Relaxed structures from a DFT study of one Ar atom in organosilicate glass (SiCOH) with two methyl groups to three Si (modelled as Si27C18O45H54)

They can include metastable forms, forms that only their symmetry keeps from distorting, and reference structures, such as a clean host or a free molecule. Many lattices were held, and may come from another functional. Learned potentials proposed many of the starting structures, and made any amorphous part.

A cell of the film with one added Ar (1 Ar, 18 C, 54 H, 45 O and 27 Si atoms), relaxed in r2SCAN+rVV10:
145
Lattice="12.0142 -0.9735 0.2358 -0.9962 12.2226 0.3549 0.2379 0.334 12.0871" pbc="T T T"
H 6.191 2.88 0.392
O 0.559 6.159 0.363
H 3.555 1.695 0.624
Si 2.039 5.545 0.578
H 7.879 2.681 0.891
O 4.128 8.814 0.956
H 10.028 9.701 1.433
Si 11.236 5.482 1.474
H 9.248 11.277 1.618
O 7.946 6.012 1.808
H -0.363 8.757 2.056
O 10.775 4.112 2.225
O 2.32 5.35 2.152
C 9.776 10.486 2.154
H 11.443 1.06 2.35
O 5.778 7.362 2.41
Si 4.64 8.509 2.447
H 9.714 1.371 2.499
C -0.529 7.77 2.497
H 10.706 10.916 2.536
Si 7.275 7.003 2.881
C 10.67 1.429 3.031
O 8.137 8.353 3.041
H 1.614 9.775 2.952
O 5.215 9.878 3.086
H 0.315 7.539 3.155
H 7.346 3.682 3.348
H 3.381 2.754 3.4
H 10.597 6.855 3.37
O 3.428 7.977 3.373
H 0.648 11.183 3.424
Si 11.023 3.163 3.53
Si 8.758 9.777 3.514
H 7.627 1.955 3.651
Si 2.073 4.836 3.674
C 1.473 10.534 3.726
O 0.55 4.297 3.797
H 2.384 11.142 3.76
H 5.768 0.307 3.94
H 10.619 0.758 3.895
H 4.341 4.114 4.004
O 7.527 10.757 3.961
H 1.096 2.011 4.07
C 7.371 2.909 4.123
C 3.373 3.605 4.087
O 7.233 6.196 4.273
Si 5.996 10.413 4.414
H 0.613 0.358 4.48
H 6.365 2.813 4.542
C 6.105 -0.355 4.743
O 10.055 3.629 4.748
O 2.224 6.097 4.699
H 2.26 0.902 4.825
C 1.214 1.216 4.803
O 9.681 9.517 4.827
Si 3.085 7.445 4.865
H 3.271 3.234 5.11
H 6.726 0.228 5.428
Si 8.603 3.336 5.426
O -0.307 9.027 5.422
Si 1.152 9.746 5.363
O 6.07 9.202 5.511
O 2.248 8.577 5.647
Si 7.921 6.215 5.74
O 9.319 7.019 5.677
O 4.433 7.161 5.723
H 4.224 11.528 5.651
Si 10.147 8.39 5.888
O 8.167 4.702 6.218
Si 0.608 1.698 6.468
O 8.679 2.144 6.518
Si 5.627 7.977 6.466
O 1.26 10.839 6.549
H 7.899 11.206 6.485
O 11.034 1.024 6.617
O 6.879 6.974 6.721
H 4.865 4.887 6.807
O 1.368 3.018 7.058
H 5.824 3.447 7.17
Si 9.559 1.018 7.302
H 1.214 6.147 7.272
O 9.924 8.97 7.373
O 0.852 0.453 7.496
H 4.093 3.476 7.544
C 5.006 4.079 7.531
C 7.812 11.572 7.512
H 2.874 5.716 7.686
H 6.761 11.538 7.809
O 5.175 8.495 7.927
H 3.856 0.382 8
C 1.841 5.68 8.039
Si 0.816 11.373 8.027
H 8.369 10.87 8.14
H 11.145 6.314 8.29
Si 1.245 3.974 8.379
O -0.041 10.219 8.79
O 9.671 1.417 8.876
H 1.767 6.288 8.95
Si 10.485 8.596 8.868
C 2.34 11.831 8.931
H 9.539 6.341 9.02
O 11.704 3.094 9.064
C 10.544 6.774 9.084
H 3.023 10.985 9.056
Ar 6.317 1.038 9.235
Si 5.449 4.685 9.22
O 5.351 6.301 9.373
Si 5.556 7.894 9.398
O 6.955 4.173 9.541
H 3.105 0.03 9.556
O 2.093 3.243 9.569
O 7.083 8.282 9.747
Si 10.448 2.454 9.862
O 9.493 9.343 9.915
H 10.976 6.473 10.043
O 9.446 3.67 10.239
O 4.482 4.053 10.368
O 4.573 8.6 10.468
H 7.405 11.405 10.541
H 1.49 9.078 10.607
Si 8.114 9.074 10.729
Si 7.983 4.086 10.788
Si 3.066 3.437 10.854
H 11.629 0.717 11.142
H 3.987 1.17 11.182
C 7.402 10.652 11.336
C 11.004 1.583 11.386
O 8.064 5.602 11.368
H 2.231 10.478 11.398
C 2.033 9.407 11.498
C 3.327 1.842 11.737
H 6.373 10.509 11.682
H 7.403 1.897 11.8
Si 3.599 8.49 11.759
H 2.378 1.325 11.914
O 2.365 4.471 11.898
H 10.143 1.231 11.965
H 11.583 2.263 12.02
O 8.485 8.111 11.993
C 7.429 2.942 12.126
O 3.36 6.908 12.058
H 7.99 11.046 12.17
Si 8.782 6.581 12.406
H 1.374 9.27 12.361
O 10.364 6.27 12.468

A cell of the film with one added Ar (1 Ar, 18 C, 54 H, 45 O and 27 Si atoms), relaxed in r2SCAN+rVV10:
145
Lattice="12.0142 -0.9735 0.2358 -0.9962 12.2226 0.3549 0.2379 0.334 12.0871" pbc="T T T"
O 0.545 6.094 0.337
H 1.114 8.893 0.299
H 3.543 1.66 0.59
H 7.684 2.203 0.616
Si 2.037 5.519 0.589
O 4.137 8.829 0.951
Si 11.222 5.431 1.445
H 10.008 9.767 1.442
Ar 5.236 4.299 1.456
H 9.215 11.336 1.633
O 8.002 6.028 1.879
H -0.446 8.757 1.924
O 2.266 5.316 2.171
C 9.754 10.55 2.164
O 10.79 4.093 2.262
H 11.364 1.057 2.43
O 5.811 7.399 2.395
C -0.55 7.78 2.407
Si 4.652 8.525 2.441
H 10.684 10.986 2.539
H 9.644 1.389 2.623
Si 7.297 7.042 2.905
H 1.58 9.801 2.946
H 0.334 7.607 3.03
C 10.614 1.44 3.129
O 8.148 8.399 3.05
O 5.209 9.9 3.084
H 10.604 6.854 3.32
H 7.384 3.686 3.406
O 3.442 7.974 3.358
H 0.662 11.236 3.43
H 3.401 2.771 3.485
Si 8.752 9.829 3.529
Si 11.009 3.175 3.591
Si 2.049 4.835 3.708
C 1.473 10.564 3.721
H 2.401 11.145 3.739
H 7.632 1.964 3.757
H 5.759 0.347 3.925
O 0.535 4.283 3.861
H 10.58 0.778 3.999
O 7.508 10.791 3.984
H 1.063 1.995 4.081
C 7.386 2.934 4.202
C 3.338 3.615 4.178
H 4.309 4.125 4.178
O 7.221 6.257 4.308
Si 5.973 10.443 4.418
H 0.586 0.348 4.526
H 6.371 2.867 4.608
C 6.069 -0.325 4.73
O 2.199 6.127 4.696
H 2.242 0.894 4.825
C 1.196 1.209 4.823
O 10.057 3.696 4.798
O 9.682 9.573 4.837
Si 3.08 7.461 4.854
H 3.158 3.236 5.186
H 6.673 0.247 5.439
O -0.309 9.058 5.401
Si 1.152 9.774 5.357
Si 8.616 3.391 5.496
O 6.034 9.239 5.521
O 2.253 8.606 5.627
H 4.172 11.558 5.61
O 9.306 7.082 5.705
O 4.426 7.171 5.715
Si 7.912 6.273 5.773
Si 10.152 8.444 5.894
O 8.163 4.764 6.261
Si 0.631 1.714 6.496
Si 5.597 8.008 6.471
O 8.731 2.219 6.605
O 1.257 10.848 6.561
H 7.782 11.286 6.571
O 11.046 0.997 6.682
H 5.026 4.851 6.723
O 6.862 7.027 6.748
O 1.377 3.064 7.037
H 5.744 3.307 7.2
H 1.257 6.202 7.264
Si 9.577 1.059 7.376
O 9.96 9.038 7.378
O 0.947 0.504 7.544
H 4.021 3.601 7.468
C 5.009 4.068 7.486
C 7.745 11.653 7.601
H 2.921 5.761 7.655
O 5.12 8.518 7.928
H 6.7 11.686 7.926
H 3.978 0.295 8.037
C 1.891 5.726 8.019
Si 0.86 11.386 8.051
H 8.275 10.918 8.215
H 11.181 6.352 8.265
Si 1.281 4.024 8.357
O -0.036 10.266 8.825
O 9.724 1.452 8.949
H 1.831 6.326 8.935
Si 10.499 8.629 8.872
C 2.418 11.759 8.947
O 11.743 3.164 9.044
H 9.57 6.362 8.978
C 10.571 6.803 9.056
H 3.051 10.872 9.052
Si 5.461 4.689 9.166
O 5.298 6.298 9.333
O 6.993 4.236 9.447
Si 5.513 7.89 9.383
O 2.121 3.283 9.546
O 7.048 8.258 9.721
Si 10.505 2.541 9.879
O 9.469 9.321 9.92
H 2.207 12.163 9.939
H 10.993 6.493 10.018
O 9.49 3.766 10.198
O 4.534 4.017 10.327
O 4.54 8.58 10.471
H 1.475 9.085 10.628
H 7.118 11.228 10.596
Si 7.973 3.996 10.715
Si 8.096 8.997 10.726
Si 3.107 3.435 10.826
H 4.038 1.171 11.136
H 11.724 0.87 11.2
H 7.673 1.616 11.207
C 11.084 1.73 11.428
C 7.398 10.551 11.409
C 2.011 9.396 11.53
H 2.196 10.471 11.46
O 7.944 5.388 11.555
C 3.352 1.823 11.684
C 7.426 2.55 11.725
H 2.403 1.292 11.817
Si 3.585 8.488 11.777
H 6.347 2.564 11.891
O 2.433 4.459 11.896
O 8.466 7.959 11.925
H 10.235 1.375 12.022
H 11.656 2.435 12.042
H 6.508 10.358 12.018
H 8.138 11.067 12.027
O 3.349 6.914 12.11
O 10.329 6.131 12.427
Si 8.748 6.457 12.431

A cell of the film with one added Ar (1 Ar, 18 C, 54 H, 45 O and 27 Si atoms), relaxed in r2SCAN+rVV10:
145
Lattice="12.0142 -0.9735 0.2358 -0.9962 12.2226 0.3549 0.2379 0.334 12.0871" pbc="T T T"
H 6.285 2.832 0.435
O 0.577 6.302 0.428
H 1.224 8.986 0.41
H 3.212 1.734 0.607
Si 2.024 5.6 0.561
H 7.998 2.607 0.836
Ar 5.367 -0.151 0.979
O 4.25 8.79 0.956
H 10.047 9.684 1.431
Si 11.209 5.514 1.491
H 9.217 11.235 1.603
O 7.959 5.998 1.797
O 2.348 5.288 2.109
C 9.775 10.469 2.145
O 10.801 4.1 2.188
H -0.501 8.777 2.153
H 11.41 1.048 2.292
H 9.688 1.361 2.505
O 5.781 7.273 2.48
Si 4.681 8.455 2.466
H 10.693 10.932 2.517
C 11.367 6.798 2.794
Si 7.304 6.965 2.901
C 10.663 1.417 3
O 8.133 8.338 3.039
H 1.585 9.739 2.966
O 5.275 9.793 3.14
H 0.193 7.545 3.224
O 3.408 7.96 3.331
H 3.389 2.705 3.384
H 7.34 3.664 3.357
H 10.468 6.808 3.418
H 0.643 11.162 3.446
Si 11.038 3.148 3.493
Si 8.779 9.751 3.515
Si 2.092 4.797 3.637
H 7.626 1.938 3.655
C 1.466 10.505 3.737
O 0.567 4.265 3.758
H 2.385 11.102 3.751
H 10.641 0.746 3.864
H 5.79 0.245 3.963
H 1.071 1.959 4.032
H 4.358 4.067 3.967
O 7.562 10.737 3.994
C 7.382 2.893 4.132
C 3.387 3.565 4.06
O 7.329 6.154 4.289
H 0.609 0.313 4.491
Si 6.041 10.365 4.457
H 6.384 2.796 4.572
O 10.078 3.622 4.713
O 2.243 6.065 4.657
H 2.26 0.876 4.785
C 1.211 1.182 4.781
Si 3.093 7.419 4.83
O 9.72 9.474 4.81
H 3.287 3.208 5.089
C 5.124 11.808 5.125
Si 8.639 3.311 5.415
Si 1.172 9.722 5.382
H 6.723 0.175 5.465
O -0.285 9.005 5.47
O 2.266 8.542 5.634
O 6.145 9.164 5.562
O 4.46 7.147 5.664
H 4.233 11.459 5.663
Si 7.958 6.178 5.78
O 9.333 7.021 5.777
Si 10.171 8.392 5.922
O 8.221 4.663 6.242
Si 0.646 1.695 6.451
O 8.738 2.099 6.479
Si 5.64 7.926 6.466
O 1.307 10.811 6.57
H 7.808 11.16 6.581
O 11.051 0.896 6.66
O 6.865 6.894 6.737
H 4.92 4.899 6.816
O 1.327 3.095 6.947
H 1.192 6.245 7.145
H 5.75 3.395 7.223
Si 9.569 0.981 7.32
O 9.965 9.044 7.38
O 1.04 0.526 7.517
H 4.015 3.559 7.535
C 4.971 4.091 7.551
H 2.843 5.796 7.587
C 7.746 11.569 7.593
C 1.802 5.769 7.92
O 5.153 8.429 7.92
H 6.694 11.611 7.894
H 4.051 0.243 8.043
Si 0.909 11.384 8.047
H 8.265 10.864 8.248
Si 1.201 4.066 8.256
H 11.19 6.387 8.306
H 1.719 6.373 8.833
O -0.026 10.3 8.827
O 9.67 1.44 8.877
O 11.66 3.178 8.942
Si 10.507 8.666 8.882
H 9.584 6.398 9.034
C 2.468 11.724 8.954
C 10.584 6.844 9.096
H 3.079 10.824 9.072
Si 5.41 4.671 9.251
O 5.347 6.286 9.436
Si 5.547 7.88 9.407
O 2.047 3.349 9.453
O 6.904 4.125 9.568
O 7.073 8.292 9.744
Si 10.453 2.525 9.805
O 9.478 9.384 9.915
H 2.259 12.14 9.941
H 11.017 6.553 10.058
O 9.439 3.731 10.178
O 4.423 4.034 10.383
O 4.56 8.623 10.45
H 7.044 11.289 10.552
Si 8.104 9.084 10.729
H 1.508 9.236 10.731
Si 2.947 3.504 10.79
Si 7.982 4.094 10.774
H 11.681 0.821 11.076
H 3.691 1.189 11.184
C 11.071 1.695 11.329
O 8.041 5.613 11.351
C 7.386 10.647 11.37
C 2.093 9.494 11.62
H 2.322 10.563 11.581
C 3.043 1.906 11.691
H 7.457 1.891 11.723
H 2.049 1.459 11.8
O 2.244 4.581 11.784
Si 3.641 8.521 11.781
H 10.231 1.355 11.945
H 11.676 2.381 11.931
H 8.139 11.206 11.935
O 8.491 8.113 11.983
H 6.536 10.445 12.03
C 7.505 2.915 12.106
O 3.374 6.943 12.066
O 10.357 6.263 12.449
Si 8.776 6.58 12.39

A cell of the film with one added Ar (1 Ar, 18 C, 54 H, 45 O and 27 Si atoms), relaxed in r2SCAN+rVV10:
145
Lattice="12.0142 -0.9735 0.2358 -0.9962 12.2226 0.3549 0.2379 0.334 12.0871" pbc="T T T"
H 6.173 2.85 0.311
O 0.536 6.064 0.34
H 3.96 1.726 0.475
Si 2.033 5.5 0.582
H 7.859 2.56 0.767
O 4.081 8.752 0.948
Si 11.215 5.423 1.442
H 9.872 9.709 1.387
H 9.177 11.321 1.602
O 7.965 6.04 1.799
H -0.441 8.747 1.917
C 9.685 10.503 2.116
O 2.312 5.395 2.166
O 10.763 4.089 2.26
H 11.394 1.022 2.447
O 5.756 7.327 2.395
C -0.549 7.771 2.401
Si 4.614 8.471 2.433
H 10.65 10.881 2.466
H 9.672 1.355 2.623
Si 7.259 7.004 2.875
H 1.578 9.773 2.874
H 0.335 7.596 3.024
O 5.191 9.857 3.035
C 10.639 1.419 3.132
O 8.07 8.383 3.051
H 3.35 2.729 3.33
H 10.607 6.848 3.315
O 3.421 7.952 3.387
H 0.689 11.218 3.384
H 7.376 3.586 3.467
Si 8.689 9.819 3.497
Si 11.025 3.161 3.577
Si 2.086 4.825 3.672
C 1.494 10.53 3.658
H 2.429 11.098 3.673
H 7.689 1.879 3.842
O 0.566 4.281 3.799
H 5.69 0.322 3.884
H 4.358 4.064 3.913
O 7.46 10.802 3.942
H 10.6 0.775 4.016
C 3.383 3.573 4.025
H 1.063 2.035 4.141
C 7.423 2.848 4.275
O 7.231 6.182 4.261
Si 5.932 10.427 4.371
H 0.608 0.371 4.537
H 6.423 2.757 4.709
O 2.252 6.055 4.731
H 2.26 0.924 4.839
O 10.094 3.665 4.809
O 9.631 9.578 4.798
C 1.211 1.229 4.856
Si 3.075 7.427 4.88
H 3.312 3.192 5.047
C 4.997 11.86 5.037
O -0.33 9.085 5.331
Si 1.15 9.755 5.296
H 6.58 0.202 5.412
Si 8.665 3.368 5.537
O 6.021 9.234 5.482
H 4.091 11.502 5.541
O 9.311 7.065 5.625
O 2.2 8.555 5.623
Si 7.923 6.251 5.726
O 4.416 7.181 5.759
Si 10.13 8.442 5.832
O 8.191 4.759 6.256
Si 0.656 1.679 6.549
Si 5.619 8.018 6.462
O 1.282 10.853 6.473
H 7.717 11.357 6.553
O 8.811 2.248 6.694
H 4.913 4.865 6.726
O 6.885 7.03 6.694
O 11.065 0.916 6.761
O 1.361 3.041 7.112
H 5.74 3.368 7.174
O 9.931 9.012 7.323
Si 9.596 1.033 7.444
H 1.238 6.163 7.393
H 4.006 3.548 7.481
C 4.964 4.077 7.482
O 1.027 0.457 7.564
C 7.701 11.666 7.603
H 2.903 5.716 7.759
H 4.088 0.104 7.935
O 5.2 8.561 7.924
H 6.659 11.719 7.937
Si 0.913 11.316 7.994
C 1.879 5.677 8.136
H 11.097 6.296 8.196
H 8.209 10.879 8.168
Si 1.258 3.974 8.449
O 0.001 10.165 8.701
Si 10.503 8.593 8.799
C 2.5 11.609 8.872
O 9.743 1.383 9.03
H 9.508 6.355 8.96
C 10.523 6.769 9.001
H 3.088 10.691 8.972
O 11.721 3.125 9.137
H 1.828 6.269 9.058
Si 5.415 4.71 9.159
O 5.354 6.327 9.285
Si 5.566 7.914 9.379
O 6.912 4.179 9.477
O 2.078 3.199 9.635
O 7.092 8.284 9.756
Si 10.447 2.538 9.945
O 9.52 9.337 9.857
H 2.34 12.038 9.863
H 10.969 6.456 9.951
O 9.404 3.762 10.146
O 4.447 4.128 10.327
O 4.569 8.578 10.461
H 1.493 9.072 10.547
H 7.08 11.252 10.513
Si 7.936 4.107 10.725
Si 8.161 9.065 10.704
Si 3.102 3.419 10.875
H 4.049 1.146 11.06
Ar -0.258 12.026 11.203
C 7.479 10.649 11.335
O 7.973 5.602 11.369
H 2.201 10.425 11.443
H 11.726 1.148 11.537
C 2.008 9.349 11.471
H 7.324 1.879 11.617
C 10.921 1.883 11.597
C 3.528 1.842 11.723
Si 3.576 8.439 11.733
H 8.265 11.237 11.819
C 7.395 2.899 12.012
O 2.403 4.389 11.98
O 3.332 6.854 12.006
O 8.568 8.093 11.951
H 2.643 1.343 12.127
H 10.062 1.414 12.088
H 6.673 10.477 12.057
H 11.259 2.708 12.233
H 1.326 9.159 12.305
O 10.334 6.14 12.416
Si 8.773 6.551 12.38

A cell of the film with one added Ar (1 Ar, 18 C, 54 H, 45 O and 27 Si atoms), relaxed in r2SCAN+rVV10:
145
Lattice="12.0142 -0.9735 0.2358 -0.9962 12.2226 0.3549 0.2379 0.334 12.0871" pbc="T T T"
O 0.507 6.071 0.336
H 6.195 2.858 0.38
H 3.952 1.736 0.472
Si 2.003 5.507 0.588
H 7.892 2.566 0.789
O 4.04 8.755 0.966
Si 11.188 5.432 1.442
H 9.823 9.719 1.396
H 9.144 11.337 1.616
O 7.935 6.054 1.806
H -0.469 8.764 1.879
C 9.648 10.514 2.127
O 2.273 5.417 2.175
O 10.744 4.105 2.274
H 11.36 1.037 2.439
O 5.726 7.338 2.408
C -0.575 7.797 2.381
Si 4.583 8.479 2.449
H 10.619 10.882 2.471
H 9.64 1.374 2.631
Si 7.231 7.015 2.885
H 1.533 9.778 2.872
H 0.311 7.633 3.003
O 5.159 9.867 3.047
C 10.611 1.431 3.133
O 8.04 8.394 3.067
H 3.329 2.743 3.305
H 10.582 6.886 3.296
O 3.396 7.96 3.41
H 0.753 11.278 3.402
H 7.382 3.577 3.454
Si 8.656 9.832 3.51
Si 11.005 3.17 3.586
Si 2.063 4.832 3.676
C 1.505 10.529 3.666
H 2.481 11.027 3.68
O 0.546 4.282 3.809
H 5.671 0.339 3.906
H 7.661 1.874 3.871
H 4.339 4.076 3.892
H 10.577 0.78 4.012
C 3.367 3.581 4.008
O 7.426 10.813 3.959
H 1.042 2.043 4.145
C 7.408 2.857 4.28
O 7.205 6.19 4.27
Si 5.898 10.435 4.386
H 0.592 0.378 4.545
H 6.401 2.794 4.704
O 2.231 6.054 4.745
H 2.243 0.937 4.846
O 10.078 3.674 4.821
O 9.599 9.594 4.812
C 1.193 1.239 4.862
Si 3.049 7.428 4.9
H 3.305 3.192 5.028
C 4.964 11.866 5.055
O -0.355 9.102 5.323
Si 1.131 9.76 5.3
H 6.539 0.196 5.445
Si 8.646 3.379 5.544
O 5.986 9.24 5.496
H 4.049 11.508 5.543
O 9.287 7.079 5.631
O 2.168 8.553 5.642
Si 7.9 6.262 5.734
O 4.389 7.182 5.781
Si 10.106 8.456 5.838
O 8.172 4.771 6.263
Si 5.592 8.023 6.477
O 1.258 10.863 6.475
Si 0.637 1.691 6.554
H 7.693 11.373 6.562
O 8.789 2.259 6.701
H 4.907 4.871 6.74
O 6.863 7.039 6.704
O 11.045 0.929 6.767
O 1.343 3.052 7.119
H 5.732 3.371 7.186
O 9.918 9.022 7.332
H 1.24 6.175 7.401
Si 9.576 1.046 7.452
H 3.996 3.551 7.485
C 4.954 4.079 7.492
O 1.008 0.47 7.57
C 7.681 11.68 7.612
H 2.899 5.715 7.777
H 4.065 0.133 7.928
O 5.177 8.561 7.942
Si 0.896 11.33 7.996
H 6.641 11.733 7.95
C 1.872 5.685 8.148
H 11.118 6.312 8.225
H 8.191 10.891 8.174
Si 1.236 3.985 8.456
O -0.011 10.179 8.709
Si 10.492 8.605 8.808
H 9.505 6.362 8.936
H 3.086 10.714 8.95
C 2.488 11.627 8.863
O 9.722 1.402 9.036
C 10.515 6.781 9.011
O 11.695 3.15 9.13
H 1.82 6.277 9.07
Si 5.397 4.708 9.174
O 5.357 6.326 9.297
Si 5.561 7.914 9.393
O 6.882 4.154 9.509
O 2.041 3.206 9.65
O 7.088 8.29 9.756
Si 10.43 2.556 9.948
O 9.51 9.348 9.87
H 2.335 12.046 9.86
H 10.931 6.469 9.975
O 9.385 3.777 10.165
O 4.409 4.145 10.333
O 4.574 8.573 10.485
H 1.504 9.062 10.509
H 7.053 11.253 10.515
Si 7.917 4.11 10.749
Si 8.148 9.075 10.711
Si 3.071 3.426 10.886
H 4.022 1.152 11.063
Ar -0.253 12.009 11.239
C 7.455 10.656 11.339
O 7.936 5.614 11.377
C 1.998 9.348 11.442
H 2.196 10.422 11.406
H 11.739 1.168 11.507
C 10.927 1.892 11.588
C 3.509 1.851 11.73
H 7.322 1.886 11.661
Si 3.559 8.437 11.74
H 8.235 11.251 11.822
O 2.374 4.389 11.999
O 3.307 6.852 12.01
O 8.548 8.103 11.961
H 2.629 1.353 12.145
H 10.079 1.408 12.084
C 7.405 2.906 12.053
H 6.65 10.478 12.06
H 11.265 2.713 12.23
H 1.295 9.168 12.262
O 10.3 6.135 12.419
Si 8.743 6.56 12.386

A cell of the film with one added Ar (1 Ar, 18 C, 54 H, 45 O and 27 Si atoms), relaxed in r2SCAN+rVV10:
145
Lattice="12.0142 -0.9735 0.2358 -0.9962 12.2226 0.3549 0.2379 0.334 12.0871" pbc="T T T"
O 0.501 6.099 0.316
Si 8.406 5.759 0.375
H 3.754 1.764 0.526
Si 2.02 5.584 0.529
H 1.123 9 0.503
H 7.813 9.794 0.659
O 4.176 8.847 0.914
Si 11.186 5.42 1.444
Ar 6.989 0.608 1.54
H 10.272 9.773 1.61
H 9.269 11.229 1.587
O 7.936 5.969 1.907
H -0.537 8.768 1.891
O 2.283 5.368 2.105
C 9.833 10.556 2.238
O 10.787 4.098 2.302
H 11.341 1.094 2.411
O 5.815 7.427 2.42
Si 4.652 8.55 2.42
C 11.424 6.818 2.617
H 9.629 1.385 2.705
H 10.647 11.133 2.683
Si 7.297 7.035 2.919
H 0.325 7.651 2.967
O 8.198 8.374 3.018
H 1.59 9.813 2.995
O 5.189 9.929 3.072
C 10.623 1.444 3.159
H 10.593 6.841 3.33
O 3.414 8.012 3.311
H 3.438 2.806 3.363
H 0.584 11.199 3.438
H 7.404 3.553 3.486
Si 8.771 9.809 3.546
Si 11.031 3.173 3.619
Si 2.078 4.855 3.634
O 0.582 4.262 3.816
C 1.423 10.579 3.759
H 2.318 11.21 3.789
H 4.378 4.192 3.937
O 7.516 10.78 3.944
H 10.651 0.767 4.018
H 7.679 1.864 3.951
C 3.42 3.667 4.039
H 5.696 0.309 4.097
H 1.168 1.999 4.081
C 7.434 2.859 4.333
O 7.223 6.281 4.341
Si 5.99 10.429 4.401
H 0.707 0.349 4.526
O 2.193 6.137 4.634
H 2.352 0.916 4.846
C 1.302 1.218 4.828
H 6.431 2.811 4.771
Si 3.06 7.477 4.803
O 10.11 3.699 4.855
O 9.641 9.567 4.898
H 3.338 3.305 5.067
C 5.084 11.82 5.188
O -0.342 9.048 5.43
O 6.107 9.177 5.443
Si 1.118 9.766 5.388
H 6.699 0.145 5.548
Si 8.678 3.398 5.579
O 4.413 7.178 5.646
O 2.23 8.599 5.605
H 4.229 11.406 5.739
Si 7.881 6.28 5.822
O 9.267 7.096 5.784
Si 10.127 8.447 5.956
O 8.172 4.776 6.299
Si 5.567 8.015 6.422
Si 0.699 1.727 6.485
O 11.11 0.99 6.621
O 1.224 10.799 6.626
O 8.832 2.279 6.743
H 5.19 4.828 6.718
H 7.779 11.31 6.65
O 6.791 7.006 6.785
O 1.421 3.088 7.021
H 1.309 6.212 7.176
Si 9.693 1.066 7.417
H 5.899 3.36 7.395
O 9.963 9.031 7.45
H 4.16 3.645 7.54
H 2.991 5.772 7.477
O 0.989 0.534 7.557
C 5.138 4.132 7.559
C 7.806 11.686 7.677
O 5.006 8.641 7.805
C 1.987 5.759 7.906
H 4.007 0.227 8.064
Si 0.848 11.387 8.104
H 6.781 11.754 8.056
H 11.477 6.417 8.188
Si 1.387 4.074 8.322
H 8.338 10.937 8.273
H 9.849 6.196 8.831
H 1.991 6.391 8.802
O -0.137 4.219 8.852
Si 10.527 8.555 8.919
O -0.083 10.328 8.923
O 9.969 1.41 8.983
C 10.789 6.741 8.976
C 2.416 11.729 8.994
H 3.016 10.825 9.134
Si 5.483 4.934 9.19
O 5.058 6.495 9.283
Si 5.342 8.078 9.3
O 2.289 3.351 9.478
O 7.071 4.83 9.515
H 6.963 1.901 9.617
O 6.881 8.448 9.6
Si 10.595 2.634 9.86
O 9.482 3.818 9.942
H 11.201 6.419 9.938
O 9.437 9.039 10.022
H 2.212 12.172 9.971
O 4.655 4.157 10.366
O 4.371 8.783 10.386
Si 7.964 3.911 10.514
C 7.223 2.228 10.632
Si 8.015 8.713 10.735
Si 3.218 3.533 10.796
H 1.334 9.291 10.819
H 7.913 1.486 11.038
H 4.093 1.242 11.07
H 6.311 2.228 11.23
H 7.785 11.081 11.276
H 11.765 1.169 11.434
C 11.063 2.006 11.528
O 8.132 7.334 11.583
C 3.478 1.927 11.66
C 1.946 9.546 11.69
H 2.141 10.622 11.666
O 2.462 4.535 11.829
Si 3.519 8.606 11.761
C 7.532 10.143 11.785
H 2.524 1.434 11.877
O 8.032 4.69 11.95
O 3.279 7.02 12.026
H 6.456 10.14 11.984
H 10.191 1.654 12.091
H 11.545 2.794 12.116
O 10.26 6.054 12.441
